Relaxed structures from a DFT study of randomly placed Si atoms on Mo sites in Mo (Im-3m); 12.0 per 100 lattice sites

They can include metastable forms, forms that only their symmetry keeps from distorting, and reference structures, such as a clean host or a free molecule. Many lattices were held, and may come from another functional. Learned potentials proposed many of the starting structures, and made any amorphous part.

A periodic cell (176 Mo and 24 Si atoms), relaxed in PBEsol with the lattice free:
200
Lattice="-3.0987 -6.1897 -12.4236 3.1031 -12.3719 6.2071 -13.9111 -1.5381 4.646" pbc="T T T"
Mo -4.634 -7.724 -10.931
Mo -6.193 -9.284 -9.316
Mo -3.11 -9.299 -9.326
Mo -6.208 -6.171 -9.338
Mo -3.128 -6.18 -9.299
Si -1.517 -13.995 -7.807
Mo -4.626 -10.87 -7.762
Mo -1.533 -10.851 -7.77
Mo -7.715 -10.833 -7.762
Si -1.593 -7.786 -7.798
Mo -13.943 -7.732 -7.764
Mo -10.857 -7.744 -7.774
Mo -7.724 -7.733 -7.774
Mo -4.603 -7.746 -7.798
Mo -4.648 -4.63 -7.782
Mo -9.34 -12.384 -6.256
Mo -6.243 -15.484 -6.218
Mo -3.104 -15.461 -6.226
Mo -6.202 -12.369 -6.217
Mo -3.079 -12.39 -6.234
Mo -12.336 -9.336 -6.213
Si -9.301 -9.314 -6.245
Mo -6.217 -9.282 -6.207
Mo -3.108 -9.29 -6.222
Mo -15.446 -9.242 -6.196
Mo -12.432 -6.218 -6.235
Mo -9.312 -6.23 -6.22
Mo -6.189 -6.182 -6.231
Mo -3.066 -6.165 -6.195
Si -12.397 -12.394 -6.134
Mo -7.759 -17.002 -4.69
Mo -4.616 -17.01 -4.68
Mo -1.493 -16.991 -4.667
Mo -7.736 -13.934 -4.665
Mo -4.63 -13.914 -4.721
Mo -1.519 -13.892 -4.74
Mo -13.931 -10.821 -4.657
Mo -7.731 -10.833 -4.659
Mo -4.62 -10.827 -4.668
Mo -1.518 -10.827 -4.673
Mo -10.841 -7.746 -4.664
Mo -7.723 -7.738 -4.652
Mo -4.604 -7.735 -4.691
Mo -1.455 -7.728 -4.715
Mo -7.731 -4.645 -4.671
Mo -4.643 -4.628 -4.684
Mo -1.523 -4.614 -4.695
Mo -13.909 -13.944 -4.618
Mo -10.803 -13.921 -4.646
Mo -10.816 -10.832 -4.65
Mo -13.924 -7.738 -4.629
Mo -9.331 -18.541 -3.154
Mo -15.465 -6.191 -3.167
Si -3.044 -6.189 -3.186
Mo -6.218 -18.585 -3.145
Mo -12.351 -15.497 -3.12
Si -9.307 -15.483 -3.055
Mo -6.232 -15.475 -3.107
Mo -3.106 -15.452 -3.117
Mo -0.019 -15.38 -3.108
Mo -12.342 -12.375 -3.147
Mo -9.261 -12.41 -3.105
Mo -6.163 -12.37 -3.116
Si 0.026 -12.352 -3.105
Mo -3.038 -12.341 -3.105
Mo -12.396 -9.267 -3.075
Mo -9.279 -9.275 -3.15
Mo -6.165 -9.269 -3.095
Mo -3.061 -9.229 -3.118
Mo -12.36 -6.16 -3.113
Mo -9.247 -6.157 -3.091
Mo -6.132 -6.165 -3.102
Mo -6.216 -3.059 -3.107
Mo -3.104 -3.142 -3.105
Mo -13.892 -20.069 -1.559
Mo -13.892 -16.991 -1.583
Mo -7.739 -17.028 -1.564
Mo -4.642 -17.01 -1.571
Si -13.848 -13.865 -1.591
Mo -10.872 -13.921 -1.558
Mo -7.728 -13.909 -1.551
Mo -4.628 -13.911 -1.588
Mo -1.539 -13.901 -1.563
Mo -13.916 -10.843 -1.571
Mo -10.807 -10.838 -1.56
Mo -4.61 -10.816 -1.565
Mo -1.507 -10.813 -1.565
Mo -10.835 -7.735 -1.57
Mo -4.586 -7.708 -1.563
Mo -1.48 -7.705 -1.565
Si -13.906 -7.646 -1.601
Mo -13.922 -4.631 -1.566
Mo -10.829 -4.647 -1.559
Mo -7.714 -4.649 -1.555
Mo -4.616 -4.645 -1.563
Si -1.539 -1.544 -1.554
Mo -10.845 -17.04 -1.549
Mo -7.716 -10.824 -1.548
Mo -7.724 -7.726 -1.548
Mo -1.525 -4.621 -1.547
Si -12.38 -18.531 0.03
Mo -12.373 -15.453 -0.025
Mo -9.274 -15.472 -0.042
Mo -6.167 -15.476 0.018
Mo -3.079 -15.456 -0.017
Mo -0.002 -15.411 -0.007
Mo -9.275 -12.367 0.014
Mo -6.173 -12.361 -0.001
Mo -12.354 -12.328 -0.009
Mo -3.052 -12.349 0.031
Si -12.344 -9.325 -0.038
Mo -9.289 -9.281 -0.025
Mo -6.18 -9.269 0.01
Mo 0.028 -9.309 -0.002
Mo -3.069 -9.235 -0.013
Mo -12.368 -6.194 -0.007
Mo -6.134 -6.187 0.028
Mo -0.05 -6.192 -0.01
Mo -9.272 -3.067 -0.041
Mo -6.184 -3.095 0.004
Mo -3.096 -3.127 -0.003
Mo 0.002 -3.114 0.015
Si 0.019 -12.348 0.06
Mo -9.259 -6.179 0.056
Si -3.061 -6.177 0.057
Mo -7.741 -17.025 1.536
Mo -10.878 -13.916 1.54
Mo -7.752 -13.908 1.547
Mo -4.638 -13.907 1.521
Mo -4.636 -10.821 1.532
Mo -10.903 -7.776 1.516
Mo -13.941 -7.749 1.518
Mo -7.716 -7.732 1.548
Mo -13.913 -4.644 1.548
Mo -10.852 -4.629 1.529
Mo -7.732 -4.645 1.546
Mo -4.625 -4.613 1.547
Mo -4.64 -1.539 1.545
Mo -10.832 -16.995 1.552
Mo -1.527 -13.918 1.556
Mo 1.568 -13.915 1.594
Mo -13.884 -10.829 1.56
Mo -10.821 -10.819 1.574
Mo -7.729 -10.82 1.564
Mo -1.526 -10.799 1.551
Mo -4.623 -7.75 1.557
Mo -1.505 -7.737 1.583
Mo -1.503 -4.635 1.567
Mo -7.732 -1.557 1.562
Si -9.372 -6.221 3.018
Si -6.183 -15.46 3.094
Mo -12.354 -15.447 3.117
Mo -9.235 -15.45 3.072
Mo -6.14 -12.377 3.134
Mo -0.016 -12.391 3.076
Mo -12.353 -12.334 3.103
Mo -9.253 -12.346 3.12
Si -3.086 -12.346 3.109
Mo -3.105 -9.329 3.095
Mo 0.002 -9.277 3.115
Si -12.407 -9.235 3.148
Mo -9.319 -9.232 3.102
Mo -6.203 -9.238 3.149
Mo -12.329 -6.2 3.113
Si -6.123 -6.18 3.088
Mo -3.115 -6.204 3.06
Mo -0.002 -6.213 3.1
Mo -12.418 -3.067 3.113
Mo -9.306 -3.13 3.092
Mo -6.199 -3.148 3.143
Mo -10.855 -13.895 4.636
Mo -7.754 -13.92 4.641
Mo -1.515 -10.782 4.64
Mo -7.787 -7.667 4.596
Mo -4.588 -7.714 4.648
Si -1.61 -7.748 4.645
Mo -7.781 -4.685 4.614
Mo -4.605 -13.936 4.653
Mo -1.49 -13.903 4.655
Si -10.749 -10.849 4.702
Mo -7.746 -10.808 4.659
Mo -4.669 -10.819 4.657
Mo 1.608 -10.819 4.668
Mo -10.832 -7.746 4.676
Mo -10.819 -4.656 4.653
Si -6.202 -9.179 6.111
Mo -9.265 -15.453 6.189
Mo -12.32 -12.354 6.221
Si -6.184 -12.436 6.201
Mo -3.134 -12.369 6.173
Mo -0.017 -12.376 6.192
Mo -9.203 -12.347 6.242
Mo -12.32 -9.276 6.206
Mo -9.198 -9.245 6.201
Mo -12.319 -6.177 6.216
Mo -10.822 -13.907 7.733
Mo -10.808 -10.821 7.693
Mo -7.674 -10.765 7.707
Mo -7.721 -13.947 7.758
Si -9.235 -12.342 9.223

A periodic cell (176 Mo and 24 Si atoms), relaxed in PBEsol with the lattice free:
200
Lattice="-0.0013 -6.179 -12.4005 -12.3877 -6.186 3.1023 -6.2048 12.388 -6.216" pbc="T T T"
Si -7.768 4.657 -17.042
Mo -12.404 0.016 -15.488
Mo -3.11 0.034 -15.488
Mo -15.489 0.066 -15.518
Mo -12.428 3.109 -15.531
Mo -9.304 3.098 -15.475
Mo -6.162 3.094 -15.506
Mo -6.205 6.208 -15.482
Mo -10.844 -1.56 -13.971
Mo -17.098 -1.521 -13.955
Mo -13.965 -1.515 -13.953
Mo -7.737 1.538 -13.95
Mo -17.053 1.565 -13.956
Mo -13.94 1.572 -13.95
Mo -10.85 1.564 -13.973
Mo -7.749 4.648 -14.006
Mo -10.851 4.694 -13.96
Mo -7.753 -1.558 -13.935
Mo -4.649 -1.544 -13.932
Mo -4.647 1.556 -13.948
Mo -12.38 -6.161 -12.39
Mo -0.02 -6.163 -12.398
Si -15.511 -3.067 -12.379
Mo -12.455 -3.074 -12.383
Mo -9.32 -3.1 -12.359
Mo -6.205 -3.145 -12.422
Mo -3.085 -3.105 -12.397
Mo -15.499 -0.012 -12.403
Mo -12.397 0.018 -12.398
Mo -9.288 0.037 -12.417
Mo -6.191 -0.003 -12.396
Mo -3.104 -0.018 -12.395
Mo -15.491 3.123 -12.447
Mo -12.362 3.121 -12.422
Si -9.292 3.113 -12.416
Mo -6.229 3.136 -12.404
Mo -9.256 6.154 -12.403
Si -6.197 6.206 -12.426
Mo -6.212 9.277 -12.416
Mo -10.857 -4.647 -10.858
Mo -7.771 -4.63 -10.863
Mo -10.856 -1.539 -10.869
Mo -7.721 1.537 -10.859
Mo -4.596 1.54 -10.855
Mo -17.064 1.594 -10.864
Mo -13.955 1.586 -10.865
Mo -10.857 1.553 -10.852
Mo -7.722 4.639 -10.862
Mo -4.599 4.648 -10.855
Mo -7.761 7.758 -10.874
Mo -7.734 -7.763 -10.843
Mo -13.942 -7.723 -10.818
Mo -10.828 -7.747 -10.847
Mo -4.625 -7.748 -10.847
Mo -4.654 -4.654 -10.838
Mo -1.564 -4.658 -10.847
Mo -13.941 -4.626 -10.798
Mo -7.756 -1.566 -10.831
Mo -4.68 -1.562 -10.834
Mo -1.578 -1.552 -10.8
Mo -17.036 -1.515 -10.843
Mo -13.939 -1.524 -10.801
Mo -13.97 4.693 -10.834
Mo -10.854 4.664 -10.827
Si -6.209 -3.106 -9.366
Mo -9.28 3.078 -9.361
Mo -6.19 6.204 -9.352
Mo -12.347 -9.266 -9.295
Si -9.268 -9.257 -9.252
Mo -12.388 -6.194 -9.305
Mo -9.295 -6.178 -9.3
Mo -6.206 -6.172 -9.338
Mo -3.098 -6.201 -9.31
Mo -15.485 -3.09 -9.304
Mo -12.356 -3.076 -9.29
Si -9.332 -3.076 -9.297
Mo -3.176 -3.1 -9.284
Mo -15.539 0.033 -9.311
Mo -12.398 0.041 -9.313
Mo -9.292 -0.029 -9.311
Mo -6.192 -0.006 -9.303
Mo -3.11 -0.03 -9.275
Mo -15.503 3.138 -9.329
Mo -12.4 3.134 -9.328
Mo -6.189 3.093 -9.292
Mo -12.414 6.216 -9.316
Mo -9.289 6.207 -9.318
Mo -6.237 9.308 -9.322
Si -10.819 4.623 -7.875
Mo -7.728 -4.598 -7.789
Si -13.943 -1.463 -7.759
Mo -10.889 -1.503 -7.756
Mo -7.702 -1.511 -7.759
Si -1.511 -1.542 -7.755
Mo -4.648 1.547 -7.758
Mo -17.039 1.586 -7.757
Mo -13.941 1.626 -7.763
Mo -10.844 1.616 -7.756
Mo -4.659 4.65 -7.765
Mo -17.016 4.691 -7.765
Si -13.994 4.686 -7.768
Mo -7.781 4.672 -7.775
Mo -10.81 7.667 -7.768
Mo -7.723 7.764 -7.765
Mo -10.855 -7.715 -7.738
Mo -7.732 -7.694 -7.719
Si -13.948 -4.696 -7.731
Si -4.579 -4.745 -7.711
Mo -10.862 -4.616 -7.747
Mo -1.593 -4.597 -7.745
Si -4.636 -1.462 -7.73
Mo -7.75 1.587 -7.748
Mo -6.172 -3.049 -6.261
Mo -12.406 -9.278 -6.205
Mo -12.364 -6.176 -6.202
Mo -6.185 -6.164 -6.213
Mo -9.276 -6.147 -6.199
Mo -15.478 -3.082 -6.219
Mo -12.393 -3.064 -6.215
Mo -9.267 -3.053 -6.234
Mo -3.137 -3.066 -6.243
Mo -15.481 0.037 -6.197
Mo -12.363 0.047 -6.209
Mo -9.25 0.018 -6.216
Mo -3.096 0.017 -6.185
Si -6.232 0.117 -6.212
Mo -15.516 3.144 -6.188
Mo -12.367 3.147 -6.225
Mo -6.187 3.092 -6.172
Mo -3.082 3.102 -6.212
Mo -9.311 3.153 -6.224
Mo -12.369 6.186 -6.218
Mo -6.234 6.194 -6.221
Mo -15.483 6.272 -6.219
Si -9.207 6.263 -6.2
Mo -9.328 9.263 -6.207
Mo -6.204 9.31 -6.216
Mo -13.926 -4.66 -4.693
Mo -10.835 -4.631 -4.677
Mo -4.646 -4.629 -4.701
Mo -13.936 -1.529 -4.712
Mo -10.837 -1.513 -4.681
Si -7.706 -1.538 -4.724
Mo -4.719 -1.529 -4.711
Mo -1.566 -1.546 -4.685
Mo -7.774 1.541 -4.652
Mo -17.031 1.576 -4.66
Mo -13.941 1.581 -4.66
Mo -10.846 1.595 -4.653
Mo -4.65 1.558 -4.662
Mo -1.555 1.558 -4.666
Mo -4.636 4.644 -4.663
Mo -17.028 4.666 -4.663
Mo -13.9 4.663 -4.704
Mo -7.79 4.666 -4.652
Mo -13.926 7.735 -4.659
Mo -10.833 7.688 -4.69
Mo -4.653 7.742 -4.666
Mo -7.742 7.798 -4.653
Mo -10.872 -7.719 -4.648
Mo -7.712 -4.579 -4.638
Si -10.893 4.617 -4.551
Si -9.342 -3.132 -3.179
Mo -12.387 -6.161 -3.086
Mo -9.29 -6.113 -3.104
Mo -12.356 -3.056 -3.107
Mo -3.151 -3.094 -3.119
Mo -9.309 -0.082 -3.132
Mo -15.514 0.01 -3.104
Mo -12.419 0.03 -3.113
Mo -6.222 -0.018 -3.117
Mo -3.106 -0.014 -3.103
Mo -15.495 3.12 -3.077
Mo -12.397 3.093 -3.082
Mo -9.267 3.073 -3.075
Si -6.225 3.083 -3.102
Mo -3.138 3.094 -3.103
Mo -6.21 6.141 -3.092
Mo -9.303 6.182 -3.114
Si -6.069 -3.191 -3.035
Mo -7.75 -4.638 -1.558
Mo -7.805 -1.618 -1.645
Mo -4.662 -1.567 -1.558
Mo -13.911 -1.537 -1.571
Si -10.923 -1.479 -1.551
Mo -10.829 1.493 -1.554
Mo -7.773 1.5 -1.569
Mo -1.562 1.551 -1.56
Mo -10.83 -4.577 -1.542
Mo -1.552 -1.541 -1.55
Mo -4.641 1.525 -1.547
Mo -13.944 1.554 -1.538
Mo -12.383 -6.172 -0.001
Mo -12.395 -3.066 0.003
Si -9.227 -3.147 0.05
Mo -6.231 -3.078 -0.043
Mo -9.262 -0.064 -0.011
Si -6.232 -0.036 0.001
Mo -3.148 -0.029 -0.009
Mo -10.836 -4.634 1.56

A periodic cell (176 Mo and 24 Si atoms), relaxed in PBEsol with the lattice free:
200
Lattice="0.0051 12.3966 6.2179 0.0197 6.1805 -12.4 -15.4896 -0.0148 0.0172" pbc="T T T"
Si -7.776 7.656 -10.874
Mo -4.714 7.772 -10.854
Mo -10.832 7.659 -10.824
Mo -1.548 7.74 -10.839
Si -13.973 7.754 -10.807
Mo -12.395 6.158 -9.333
Mo -9.293 6.181 -9.301
Mo -6.202 6.219 -9.302
Mo -3.087 6.202 -9.284
Mo -0.002 6.203 -9.311
Mo -12.375 9.268 -9.288
Mo -9.255 9.276 -9.297
Mo -3.145 9.297 -9.29
Mo -0.015 9.311 -9.292
Mo -12.333 12.349 -9.265
Mo -6.184 12.358 -9.269
Si -6.137 9.33 -9.194
Mo -13.918 4.639 -7.761
Mo -10.837 4.636 -7.759
Mo -4.634 4.672 -7.759
Mo -1.538 4.658 -7.758
Mo -13.883 7.723 -7.781
Mo -7.778 7.731 -7.752
Mo -10.815 10.755 -7.773
Mo -7.727 4.627 -7.736
Si -10.831 7.725 -7.749
Mo -4.639 7.771 -7.727
Mo -1.523 7.763 -7.72
Mo -13.938 10.804 -7.747
Mo -7.688 10.858 -7.736
Si -4.564 10.92 -7.666
Mo -1.569 10.876 -7.742
Mo -13.926 13.889 -7.688
Mo -10.777 13.876 -7.698
Mo -4.604 13.938 -7.707
Si -1.515 13.881 -7.737
Si -7.649 13.956 -7.703
Si -12.375 12.305 -6.279
Mo -12.429 3.082 -6.187
Mo -9.296 3.091 -6.176
Mo -6.168 3.112 -6.184
Si 0.006 3.112 -6.209
Mo -15.473 6.158 -6.198
Mo -12.39 6.195 -6.192
Mo -9.264 6.186 -6.178
Mo -6.173 6.195 -6.183
Mo -3.072 6.199 -6.155
Mo -15.452 9.282 -6.191
Mo -12.374 9.312 -6.189
Mo -9.269 9.284 -6.184
Mo -6.178 9.289 -6.215
Mo -3.067 9.309 -6.169
Mo -9.278 12.366 -6.236
Mo -6.174 12.389 -6.152
Mo 0.017 12.366 -6.196
Mo -12.392 15.413 -6.164
Mo -9.23 15.491 -6.188
Mo -6.106 15.491 -6.155
Mo -0.016 15.458 -6.197
Si -12.341 18.476 -6.204
Mo -9.319 18.544 -6.17
Mo -3.088 18.567 -6.173
Mo -3.069 12.433 -6.149
Si -3.082 15.472 -6.115
Mo -7.739 4.651 -4.65
Mo -10.837 7.746 -4.677
Si -1.493 7.798 -4.689
Mo -4.636 10.826 -4.662
Mo -10.824 10.879 -4.671
Mo -7.745 13.947 -4.666
Si -10.709 13.97 -4.654
Mo -13.927 4.639 -4.643
Mo -10.832 4.627 -4.641
Mo -4.63 4.596 -4.65
Mo -1.533 4.67 -4.647
Mo -13.968 7.747 -4.648
Mo -7.712 7.746 -4.641
Mo -4.594 7.708 -4.601
Mo -7.72 10.838 -4.625
Mo -1.536 10.795 -4.627
Mo -13.925 10.877 -4.642
Mo -4.62 13.936 -4.585
Mo -1.502 13.912 -4.633
Si -14.034 13.957 -4.579
Mo -10.831 16.933 -4.646
Mo -13.907 16.988 -4.621
Mo -1.538 17.036 -4.634
Mo -7.738 17.054 -4.615
Mo -4.644 17.052 -4.63
Mo -12.389 3.079 -3.089
Mo -9.3 3.083 -3.082
Mo -6.199 3.059 -3.077
Mo -3.086 3.116 -3.099
Mo 0.003 3.063 -3.13
Si -3.073 6.119 -3.105
Mo -12.406 6.179 -3.077
Mo -9.278 6.178 -3.069
Mo -6.155 6.18 -3.087
Mo -0.039 6.198 -3.097
Mo -15.466 9.285 -3.063
Mo -12.378 9.28 -3.081
Mo -9.287 9.28 -3.094
Mo -6.198 9.289 -3.079
Mo -12.373 12.401 -3.126
Mo -9.262 12.389 -3.093
Mo -6.162 12.395 -3.061
Mo -3.085 12.374 -3.059
Mo 0.001 12.387 -3.057
Mo -12.351 15.417 -3.109
Mo -9.258 15.486 -3.063
Mo -6.173 15.503 -3.066
Mo -3.079 15.502 -3.098
Mo -3.094 9.231 -3.034
Mo 0.014 15.507 -3.044
Mo -4.657 1.531 -1.592
Mo -7.743 4.631 -1.562
Mo -13.882 13.929 -1.558
Mo -13.958 1.521 -1.496
Mo -10.843 1.511 -1.548
Mo -7.763 1.506 -1.538
Mo -1.576 1.519 -1.544
Mo -13.941 4.635 -1.535
Mo -10.843 4.623 -1.54
Mo -1.548 4.618 -1.533
Mo -4.629 4.661 -1.543
Mo -13.944 7.73 -1.533
Mo -10.824 7.746 -1.549
Mo -7.698 7.732 -1.516
Si -4.691 7.738 -1.51
Mo -1.604 7.734 -1.542
Mo -13.927 10.833 -1.54
Mo -7.734 10.83 -1.533
Mo -4.634 10.824 -1.531
Mo -1.539 10.84 -1.524
Mo -10.836 10.878 -1.539
Si -10.83 13.939 -1.483
Mo -7.772 13.923 -1.546
Mo -4.648 13.942 -1.493
Mo -1.526 13.926 -1.533
Si -6.154 3.144 -0.099
Mo -6.227 0.035 -0.047
Mo -12.387 3.043 0.004
Mo -9.249 3.044 0.01
Mo -3.146 3.1 0.016
Mo -0.049 3.103 -0.005
Mo -12.394 6.171 0.034
Mo -6.187 6.169 0.031
Mo -3.116 6.219 -0.013
Mo -0.009 6.205 0.005
Mo -12.385 9.271 0.016
Mo -9.268 9.273 0.026
Mo -6.156 9.274 0.047
Mo -15.473 12.423 0.038
Mo -12.383 12.369 0.043
Mo -9.269 12.366 0.032
Mo -3.074 12.356 0.027
Mo -3.036 15.481 -0.002
Mo -9.284 6.154 0.068
Si -3.073 9.348 0.1
Mo -0.011 9.321 0.051
Mo -6.171 12.39 0.057
Mo -7.716 4.533 1.544
Mo -10.828 13.914 1.537
Si -4.582 13.981 1.529
Mo -13.959 4.582 1.561
Mo -10.851 4.596 1.55
Mo -4.666 4.651 1.577
Mo -1.567 4.664 1.568
Mo -13.923 7.712 1.565
Mo -10.82 7.71 1.584
Mo -7.717 7.713 1.607
Mo -4.619 7.769 1.567
Mo -1.543 7.756 1.585
Mo -13.913 10.832 1.573
Mo -10.821 10.807 1.575
Mo -7.734 10.824 1.587
Mo -4.641 10.887 1.637
Mo -1.532 10.86 1.584
Mo -13.94 13.927 1.579
Mo -7.709 13.939 1.574
Mo -1.576 13.939 1.582
Si -9.291 6.105 3.068
Mo -15.475 6.222 3.119
Mo -3.103 6.207 3.102
Mo -9.278 9.245 3.126
Si -15.44 9.3 3.105
Mo -12.414 9.267 3.121
Mo -6.146 9.296 3.135
Mo -0.012 12.349 3.125
Mo -9.265 12.368 3.126
Si -6.221 12.387 3.095
Mo -3.15 12.402 3.138
Mo -3.039 9.28 3.184
Mo -12.38 12.368 3.166
Mo -13.94 10.802 4.673
Mo -10.819 10.789 4.666
Mo -7.687 10.806 4.67
Si -4.65 10.844 4.69
Mo -1.573 10.78 4.685
Mo -15.474 12.371 6.231
